Relaxed structures from a DFT study of one added water molecule (whole or as two hydroxyls) in amorphous In-Zn oxide (In:Zn = 1:5)

They can include metastable forms and reference structures, such as a clean host or a free molecule. Learned potentials proposed many of the starting structures, and made any amorphous part.

A periodic cell (H2In12O79Zn60), relaxed in r2SCAN:
153
Lattice="12.2896 0 0 0 12.2896 0 0 0 12.2896" pbc="T T T"
Zn 5.751 0.182 0.112
H 9.741 6.958 0.134
O 3.856 0.535 0.189
Zn 6.964 3.247 0.242
O 0.799 8.036 0.352
O 0.391 1.539 0.572
Zn 11.354 8.909 0.621
O 7.169 1.33 0.679
O 9.251 9.558 0.713
O 10.463 7.016 0.805
O 10.047 0.512 0.852
O 6.594 7.389 0.867
Zn 2.434 5.056 0.959
O 6.527 10.819 0.996
O 5.662 4.584 1.13
O 2.987 3.205 1.277
O 8.508 4.263 1.301
Zn 4.665 7.741 1.275
Zn 2.808 11.677 1.304
Zn 7.593 8.951 1.431
O 0.67 5.556 1.604
Zn 7.159 5.698 1.616
O 11.736 10.549 1.724
Zn 9.845 11.045 1.789
Zn 11.182 1.63 1.945
O 3.319 6.567 2.029
Zn 1.452 7.342 2.026
Zn 1.534 2.199 2.096
Zn 8.133 0.798 2.214
Zn 4.656 3.521 2.364
Zn 9.993 7.031 2.716
O 4.82 9.088 2.724
Zn 6.133 10.601 2.855
O 10.956 3.182 3.011
O 0.356 0.896 3.145
O 2.843 11.274 3.116
O 8.268 6.099 3.155
In 9.15 4.095 3.43
Zn 0.192 4.904 3.387
O 1.333 8.674 3.413
O 7.446 9.131 3.353
O 9.072 11.768 3.396
O 4.641 1.923 3.472
Zn 3.133 9.361 3.509
Zn 12.065 9.848 3.503
O 8.15 2.16 3.588
O 1.426 3.273 3.757
O 10.511 8.642 3.772
Zn 3.482 6.114 3.944
H 7.67 6.414 3.942
O 10.808 5.774 3.972
Zn 4.163 0.092 4.06
Zn 9.034 9.896 4.133
O 4.492 4.514 4.193
Zn 5.735 8.22 4.205
O 5.985 11.851 4.285
Zn 1.372 12.072 4.271
Zn 6.445 1.597 4.436
Zn 12.102 2.427 4.479
O 1.621 5.82 4.62
Zn 9.327 0.903 4.769
In 3.183 2.85 4.845
O 6.699 6.669 4.939
O 3.669 7.868 4.96
Zn 1.698 7.726 5.097
Zn 10.946 7.344 5.244
O 0.147 10.806 5.225
O 2.804 0.717 5.326
O 8.268 4.119 5.642
In 6.082 4.774 5.623
O 10.924 1.517 5.693
O 7.847 0.676 5.989
O 5.808 2.67 6.006
O 5.99 9.186 5.983
O 8.678 9.841 6.014
O 11.54 4.2 6.194
In 7.741 7.94 6.247
In 6.758 11.161 6.235
O 0.241 7.581 6.342
Zn 9.798 5.063 6.436
Zn 11.736 12.219 6.383
In 0.959 5.293 6.537
O 2.262 3.502 6.594
O 9.578 6.996 6.61
Zn 4.233 8.763 6.689
Zn 0.559 9.501 6.669
O 2.568 9.827 6.765
Zn 2.759 11.806 6.949
In 7.765 2.467 7.086
O 4.972 5.656 7.149
O 4.845 11.86 7.141
Zn 4.995 1.461 7.366
Zn 11.156 2.719 7.371
O 1.051 0.529 7.552
Zn 3.566 4.583 7.773
Zn 9.427 10.24 7.753
O 10.683 11.654 7.905
O 7.484 10.682 8.237
O 9.521 2.244 8.3
O 1.951 5.538 8.331
O 7.381 7.35 8.264
In 1.968 2.257 8.369
O 4.036 2.758 8.473
O 7.107 4.11 8.53
O 10.021 5.014 8.532
O 6.612 1.435 8.589
Zn 6.177 5.83 8.631
O 0.407 9.797 8.58
O 4.735 9.028 8.682
Zn 2.371 9.544 8.755
O 0.099 3.145 8.923
Zn 6.682 9.054 8.925
Zn 4.709 11.053 8.937
In 9.332 6.901 8.977
Zn 0.219 11.671 8.973
Zn 10.034 0.628 9.217
O 9.857 8.889 9.191
O 2.809 11.448 9.166
Zn 8.814 3.763 9.446
Zn 5.805 2.946 9.5
Zn 11.723 4.934 9.496
Zn 7.137 12.152 9.487
Zn 11.834 8.639 9.833
Zn 1.823 6.331 10.072
O 2.381 8.189 10.076
O 12.086 6.725 10.223
Zn 4.292 7.84 10.258
O 11.723 0.54 10.377
O 5.548 6.365 10.423
O 2.172 1.906 10.516
O 8.81 12.036 10.493
O 5.621 11.547 10.584
O 7.271 9.02 10.807
In 9.168 9.991 10.937
Zn 2.797 12.288 10.853
In 0.172 2.464 11.006
O 8.868 6.221 10.987
O 8.55 3.008 11.162
O 11.3 10.014 11.227
O 5.294 3.131 11.283
Zn 7.181 7.081 11.301
O 11.45 4.284 11.429
O 2.843 5.326 11.385
Zn 4.743 5.021 11.627
Zn 5.743 9.922 11.728
Zn 8.822 1.212 11.789
Zn 3.55 2.453 11.849
Zn 2.169 9.109 11.819
Zn 9.58 4.531 12.009
O 4.174 8.839 12.011
O 1.776 11.043 12.085
Zn 12.118 6.143 12.204
In 12.06 11.783 12.252

A periodic cell (H2In12O79Zn60), relaxed in HSE06:
153
Lattice="12.2896 0 0 0 12.2896 0 0 0 12.2896" pbc="T T T"
Zn 5.751 0.177 0.121
H 9.742 6.96 0.127
O 3.856 0.537 0.19
Zn 6.959 3.243 0.238
O 0.795 8.046 0.355
O 0.384 1.521 0.557
Zn 11.351 8.919 0.619
O 7.162 1.332 0.68
O 9.244 9.579 0.704
O 10.453 7.029 0.805
O 9.997 0.549 0.887
Zn 2.439 5.07 0.944
O 6.606 7.385 0.874
O 6.497 10.809 1.003
O 5.67 4.573 1.127
O 2.985 3.216 1.271
O 8.518 4.261 1.314
Zn 4.676 7.754 1.283
Zn 2.822 11.657 1.294
Zn 7.585 8.969 1.425
O 0.675 5.559 1.598
Zn 7.162 5.689 1.621
O 11.739 10.565 1.716
Zn 9.852 11.056 1.784
Zn 11.201 1.632 1.936
O 3.328 6.568 2.032
Zn 1.466 7.342 2.014
Zn 1.535 2.214 2.087
Zn 8.205 0.851 2.195
Zn 4.645 3.535 2.37
Zn 9.985 7.024 2.72
O 4.828 9.079 2.742
Zn 6.138 10.594 2.872
O 10.956 3.18 3.011
O 0.378 0.9 3.131
O 2.866 11.272 3.111
O 8.262 6.077 3.17
In 9.159 4.093 3.431
Zn 0.187 4.904 3.377
O 1.344 8.674 3.403
O 7.453 9.131 3.351
O 9.091 11.763 3.403
O 4.631 1.937 3.486
Zn 3.145 9.36 3.53
Zn 12.068 9.835 3.498
O 8.159 2.17 3.599
O 1.425 3.271 3.759
O 10.511 8.641 3.765
Zn 3.479 6.111 3.947
O 10.8 5.767 3.968
H 7.678 6.394 3.954
Zn 4.164 0.107 4.065
Zn 9.033 9.898 4.141
O 4.49 4.513 4.208
Zn 5.754 8.22 4.218
O 5.982 11.854 4.295
Zn 1.391 12.068 4.256
Zn 6.451 1.593 4.437
Zn 12.102 2.404 4.457
O 1.618 5.809 4.625
Zn 9.32 0.895 4.78
In 3.171 2.851 4.841
O 6.709 6.663 4.957
O 3.667 7.865 4.968
Zn 1.695 7.712 5.078
Zn 10.938 7.337 5.244
O 0.164 10.812 5.217
O 2.803 0.724 5.331
In 6.084 4.77 5.626
O 10.935 1.511 5.691
O 8.26 4.116 5.654
O 7.843 0.672 6.001
O 5.823 2.674 6.005
O 5.998 9.188 5.991
O 8.67 9.829 6.02
O 11.526 4.229 6.224
In 6.753 11.161 6.238
O 0.243 7.588 6.322
In 7.742 7.937 6.253
Zn 11.751 12.217 6.384
Zn 9.776 5.071 6.458
In 0.957 5.284 6.528
O 2.252 3.491 6.586
O 9.573 7.004 6.615
Zn 4.237 8.769 6.69
Zn 0.568 9.497 6.668
O 2.572 9.826 6.771
Zn 2.762 11.804 6.952
In 7.758 2.465 7.086
O 4.847 11.86 7.143
O 4.981 5.631 7.151
Zn 5.005 1.463 7.355
Zn 11.153 2.723 7.363
O 1.059 0.533 7.563
Zn 3.559 4.572 7.754
Zn 9.422 10.239 7.754
O 10.687 11.649 7.898
O 7.479 10.684 8.229
O 9.515 2.245 8.289
O 1.946 5.532 8.307
O 7.388 7.352 8.263
In 1.956 2.263 8.369
O 4.015 2.741 8.458
O 7.095 4.101 8.528
O 6.613 1.435 8.585
O 10 5.031 8.553
Zn 6.184 5.83 8.627
O 0.402 9.793 8.579
O 4.744 9.03 8.687
Zn 2.363 9.55 8.757
O 0.096 3.137 8.929
Zn 6.689 9.055 8.925
Zn 4.7 11.048 8.936
In 9.319 6.908 8.994
Zn 0.216 11.668 8.968
Zn 10.037 0.624 9.204
O 9.848 8.885 9.205
O 2.808 11.445 9.175
Zn 8.794 3.752 9.437
Zn 5.785 2.935 9.486
Zn 11.695 4.922 9.515
Zn 7.132 12.147 9.482
Zn 11.827 8.636 9.832
Zn 1.824 6.33 10.046
O 2.387 8.186 10.066
O 12.093 6.716 10.227
Zn 4.295 7.844 10.26
O 11.719 0.533 10.387
O 5.558 6.37 10.418
O 2.16 1.911 10.512
O 8.812 12.035 10.483
O 5.621 11.55 10.58
O 7.28 9.031 10.807
Zn 2.791 0.008 10.856
In 9.169 9.998 10.94
In 0.166 2.452 11
O 8.875 6.239 11.001
O 8.551 3.014 11.163
O 11.293 10.021 11.228
O 5.284 3.136 11.27
Zn 7.179 7.095 11.306
O 11.452 4.262 11.436
O 2.853 5.345 11.377
Zn 4.75 5.022 11.614
Zn 5.742 9.927 11.718
Zn 8.798 1.209 11.778
Zn 3.548 2.452 11.849
Zn 2.171 9.096 11.809
Zn 9.574 4.529 12.011
O 4.176 8.836 12.012
O 1.78 11.037 12.081
Zn 12.11 6.151 12.209
In 12.077 11.771 12.245

A periodic cell (H2In12O79Zn60), relaxed in r2SCAN:
153
Lattice="12.2896 0 0 0 12.2896 0 0 0 12.2896" pbc="T T T"
Zn 5.794 0.095 0.151
O 3.898 0.459 0.204
Zn 6.824 3.271 0.267
Zn 9.235 5.616 0.309
O 0.847 8.011 0.327
O 10.023 3.773 0.499
O 0.422 1.455 0.567
Zn 11.309 8.813 0.565
O 10.581 6.983 0.736
O 9.22 9.532 0.686
O 7.091 1.33 0.791
O 9.942 0.53 0.864
O 6.55 10.722 0.949
Zn 2.45 5.006 0.952
O 6.544 7.271 0.959
Zn 4.615 7.743 1.226
O 3.03 3.171 1.31
Zn 2.806 11.622 1.297
H 10.434 3.722 1.393
Zn 7.605 8.843 1.389
O 0.703 5.516 1.647
O 6.143 4.329 1.657
O 11.703 10.503 1.67
Zn 9.808 11.027 1.732
Zn 11.192 1.501 1.951
O 3.347 6.509 2.003
Zn 1.464 7.309 2.006
Zn 1.522 2.17 2.087
Zn 8.195 0.841 2.24
O 8.733 5.557 2.279
Zn 4.708 3.395 2.408
Zn 6.853 5.939 2.423
Zn 10.211 6.91 2.632
O 4.792 9.101 2.663
Zn 6.178 10.556 2.815
O 10.954 3.145 2.963
O 2.835 11.243 3.112
O 0.336 0.848 3.154
O 7.46 9.054 3.317
Zn 0.234 4.881 3.42
O 1.322 8.635 3.401
Zn 12.044 9.805 3.449
O 9.101 11.729 3.399
O 4.658 1.822 3.548
Zn 3.116 9.332 3.491
O 8.211 2.171 3.645
In 9.257 4.093 3.726
O 10.522 8.563 3.746
O 1.413 3.216 3.758
Zn 3.464 6.044 3.921
Zn 4.187 -0.001 4.099
O 10.82 5.714 4.076
Zn 5.69 8.164 4.112
Zn 9.059 9.844 4.08
O 4.428 4.431 4.197
O 6.025 11.775 4.271
Zn 1.361 12.008 4.263
Zn 6.49 1.543 4.484
Zn 12.099 2.365 4.465
O 6.743 6.484 4.464
O 1.621 5.78 4.633
Zn 9.327 0.83 4.809
In 3.168 2.765 4.837
O 3.675 7.818 4.899
Zn 1.699 7.688 5.086
O 0.096 10.776 5.189
O 2.779 0.648 5.313
Zn 10.966 7.335 5.257
In 6.105 4.716 5.498
O 10.919 1.509 5.705
O 8.328 4.151 5.702
O 6.008 9.056 5.895
O 7.854 0.654 6.036
O 5.904 2.663 6.033
In 7.744 7.808 6.012
O 8.659 9.771 5.964
In 6.776 11.088 6.201
O 11.564 4.165 6.259
O 0.257 7.56 6.348
Zn 11.727 12.191 6.378
O 2.313 3.464 6.588
Zn 9.862 5.044 6.571
In 1 5.24 6.559
O 9.569 6.968 6.571
Zn 4.237 8.681 6.638
Zn 0.554 9.486 6.614
O 2.579 9.794 6.691
Zn 2.784 11.776 6.934
O 5.034 5.68 6.989
O 4.886 11.877 7.084
In 7.822 2.466 7.185
Zn 5.053 1.486 7.421
Zn 11.185 2.656 7.424
O 1.052 0.498 7.538
Zn 3.681 4.549 7.689
Zn 9.404 10.217 7.698
O 10.624 11.666 7.892
O 7.381 7.314 8.09
O 2.125 5.622 8.234
O 7.464 10.638 8.215
In 2.06 2.2 8.338
O 9.555 2.304 8.42
O 4.1 2.788 8.51
O 7.136 4.098 8.542
Zn 6.214 5.792 8.503
O 0.379 9.815 8.517
O 6.631 1.389 8.63
O 10.02 5.032 8.606
O 4.761 9.02 8.583
Zn 2.344 9.564 8.676
Zn 6.71 8.965 8.85
O 0.204 3.107 8.878
In 9.281 6.918 8.948
Zn 4.772 11.026 8.86
Zn 0.17 11.671 8.938
O 2.873 11.424 9.098
O 9.81 8.888 9.166
Zn 9.999 0.63 9.251
Zn 11.738 4.871 9.494
Zn 7.157 12.094 9.494
Zn 6.085 2.862 9.725
Zn 8.754 3.992 9.719
Zn 11.802 8.652 9.768
Zn 1.702 6.395 9.93
O 2.343 8.223 9.999
O 12.014 6.747 10.115
Zn 4.247 7.888 10.13
O 5.435 6.36 10.245
O 11.733 0.509 10.373
O 2.284 1.793 10.491
O 8.801 12.015 10.535
O 5.608 11.509 10.568
O 8.544 5.978 10.813
O 7.248 8.893 10.765
Zn 2.905 12.184 10.823
In 9.133 9.954 10.928
In 0.328 2.374 10.961
O 7.979 2.865 11.04
Zn 4.364 4.973 11.016
O 11.283 9.977 11.194
O 5.153 3.285 11.337
O 2.588 5.371 11.341
O 11.895 4.27 11.362
Zn 6.974 6.975 11.354
Zn 5.755 9.868 11.67
Zn 8.715 1.273 11.81
Zn 2.175 9.076 11.774
Zn 3.557 2.34 11.916
O 4.181 8.788 11.929
O 1.812 11.005 12.05
H 10.877 3.949 12.12
Zn 12.197 6.163 12.175
In 12.085 11.708 12.212

A periodic cell (H2In12O79Zn60), relaxed in HSE06:
153
Lattice="12.2896 0 0 0 12.2896 0 0 0 12.2896" pbc="T T T"
Zn 5.787 0.086 0.161
O 3.895 0.464 0.204
Zn 6.797 3.251 0.283
Zn 9.25 5.627 0.315
O 0.85 8.023 0.329
O 0.416 1.428 0.548
O 10.035 3.791 0.498
Zn 11.309 8.82 0.564
O 10.585 6.993 0.748
O 9.214 9.553 0.675
O 7.078 1.326 0.791
O 9.889 0.566 0.898
Zn 2.454 5.016 0.941
O 6.558 7.275 0.961
O 6.521 10.713 0.963
Zn 4.63 7.749 1.232
O 3.028 3.176 1.303
Zn 2.824 11.605 1.29
H 10.427 3.719 1.396
Zn 7.6 8.866 1.391
O 0.71 5.521 1.639
O 6.128 4.331 1.663
O 11.707 10.521 1.66
Zn 9.816 11.044 1.722
Zn 11.207 1.495 1.931
O 3.357 6.509 2.006
Zn 1.48 7.311 1.994
Zn 1.521 2.18 2.071
Zn 8.232 0.882 2.233
O 8.736 5.541 2.293
Zn 4.692 3.408 2.427
Zn 6.862 5.933 2.417
Zn 10.204 6.905 2.641
O 4.795 9.089 2.679
Zn 6.178 10.544 2.838
O 10.94 3.139 2.951
O 0.356 0.85 3.134
O 2.857 11.243 3.108
O 7.463 9.05 3.322
Zn 0.236 4.884 3.409
O 1.332 8.637 3.39
Zn 12.046 9.794 3.442
O 9.113 11.721 3.402
Zn 3.124 9.334 3.51
O 4.647 1.838 3.573
O 8.21 2.179 3.655
O 1.405 3.216 3.749
In 9.267 4.092 3.739
O 10.52 8.566 3.742
Zn 3.461 6.043 3.924
Zn 4.186 0.016 4.11
O 10.821 5.706 4.075
Zn 5.695 8.161 4.127
Zn 9.054 9.847 4.09
O 4.418 4.429 4.222
Zn 1.376 12.007 4.247
O 6.022 11.778 4.284
Zn 12.09 2.345 4.432
Zn 6.492 1.544 4.499
O 6.74 6.48 4.485
O 1.618 5.774 4.633
Zn 9.315 0.824 4.812
In 3.144 2.767 4.832
O 3.672 7.816 4.909
Zn 1.694 7.678 5.067
O 0.111 10.783 5.179
O 2.772 0.655 5.316
Zn 10.956 7.331 5.256
In 6.101 4.713 5.503
O 10.926 1.503 5.694
O 8.33 4.151 5.697
O 6.012 9.063 5.902
O 7.852 0.653 6.049
O 5.929 2.673 6.045
In 7.737 7.813 6.018
O 8.646 9.764 5.97
In 6.77 11.095 6.206
O 11.548 4.191 6.28
O 0.256 7.572 6.325
Zn 11.737 12.192 6.373
In 0.991 5.231 6.541
O 2.283 3.455 6.57
Zn 9.841 5.057 6.589
O 9.553 6.978 6.566
Zn 4.239 8.694 6.639
Zn 0.561 9.488 6.61
O 2.581 9.797 6.695
Zn 2.79 11.777 6.936
O 5.037 5.648 6.999
O 4.891 11.887 7.091
In 7.821 2.466 7.187
Zn 5.064 1.5 7.436
Zn 11.18 2.66 7.409
O 1.057 0.496 7.542
Zn 3.658 4.532 7.669
Zn 9.398 10.214 7.699
O 10.628 11.659 7.882
O 7.381 7.314 8.088
O 2.094 5.595 8.218
O 7.46 10.641 8.206
In 2.036 2.204 8.331
O 9.552 2.304 8.41
O 4.052 2.77 8.489
O 7.151 4.098 8.542
Zn 6.218 5.787 8.502
O 0.374 9.806 8.515
O 6.642 1.394 8.636
O 10.02 5.056 8.622
O 4.769 9.024 8.586
Zn 2.335 9.572 8.678
Zn 6.716 8.969 8.847
O 0.191 3.087 8.88
Zn 4.762 11.023 8.86
Zn 0.167 11.665 8.927
In 9.259 6.921 8.959
O 2.87 11.421 9.104
Zn 10.005 0.624 9.236
O 9.801 8.878 9.177
Zn 11.737 4.864 9.505
Zn 7.153 12.085 9.489
Zn 8.762 3.997 9.718
Zn 6.16 2.855 9.762
Zn 11.797 8.641 9.765
Zn 1.716 6.392 9.915
O 2.356 8.218 9.986
O 12.034 6.737 10.129
Zn 4.256 7.891 10.127
O 5.442 6.36 10.242
O 11.732 0.492 10.38
O 2.267 1.795 10.489
O 8.804 12.011 10.524
O 5.61 11.511 10.565
O 8.546 5.997 10.821
O 7.258 8.906 10.762
Zn 2.899 12.196 10.822
In 9.138 9.958 10.928
In 0.318 2.355 10.952
O 7.975 2.876 11.046
Zn 4.379 4.97 11.011
O 11.28 9.975 11.192
O 5.149 3.278 11.325
O 2.609 5.386 11.336
O 11.904 4.243 11.362
Zn 6.972 6.991 11.351
Zn 5.76 9.872 11.663
Zn 8.683 1.259 11.802
Zn 2.189 9.057 11.762
Zn 3.55 2.341 11.908
O 4.192 8.78 11.928
O 1.827 10.991 12.045
H 10.887 3.947 12.133
Zn 12.2 6.171 12.176
In 12.119 11.682 12.195
